Relaxed point defects in W (Pm-3n)

Each is one defect in a periodic cell, named by the atoms that it adds and removes. Nearby atoms may have rearranged, and its site needn't be the most stable one. Unless it was free, the lattice is the bulk crystal's, which may come from another functional.

Si in place of one W atom (SiW63), relaxed in r2SCAN:
64
Lattice="10.108 0 0 0 10.108 0 0 0 10.108" pbc="T T T"
Si 0 0 0
W 5.054 0 0
W 2.493 1.266 0
W 7.615 1.266 0
W 2.53 3.797 0
W 7.578 3.797 0
W 0 5.054 0
W 5.054 5.054 0
W 2.53 6.311 0
W 7.578 6.311 0
W 2.493 8.842 0
W 7.615 8.842 0
W 0 2.493 1.266
W 5.054 2.524 1.261
W 0 7.615 1.266
W 5.054 7.584 1.261
W 1.266 0 2.493
W 3.797 0 2.53
W 6.311 0 2.53
W 8.842 0 2.493
W 2.528 2.528 2.528
W 7.58 2.528 2.528
W 1.261 5.054 2.524
W 3.787 5.054 2.53
W 6.321 5.054 2.53
W 8.847 5.054 2.524
W 2.528 7.58 2.528
W 7.58 7.58 2.528
W 0 2.53 3.797
W 5.054 2.53 3.787
W 0 7.578 3.797
W 5.054 7.578 3.787
W 0 0 5.054
W 5.054 0 5.054
W 2.524 1.261 5.054
W 7.584 1.261 5.054
W 2.53 3.787 5.054
W 7.578 3.787 5.054
W 0 5.054 5.054
W 5.054 5.054 5.054
W 2.53 6.321 5.054
W 7.578 6.321 5.054
W 2.524 8.847 5.054
W 7.584 8.847 5.054
W 0 2.53 6.311
W 5.054 2.53 6.321
W 0 7.578 6.311
W 5.054 7.578 6.321
W 1.266 0 7.615
W 3.797 0 7.578
W 6.311 0 7.578
W 8.842 0 7.615
W 2.528 2.528 7.58
W 7.58 2.528 7.58
W 1.261 5.054 7.584
W 3.787 5.054 7.578
W 6.321 5.054 7.578
W 8.847 5.054 7.584
W 2.528 7.58 7.58
W 7.58 7.58 7.58
W 0 2.493 8.842
W 5.054 2.524 8.847
W 0 7.615 8.842
W 5.054 7.584 8.847
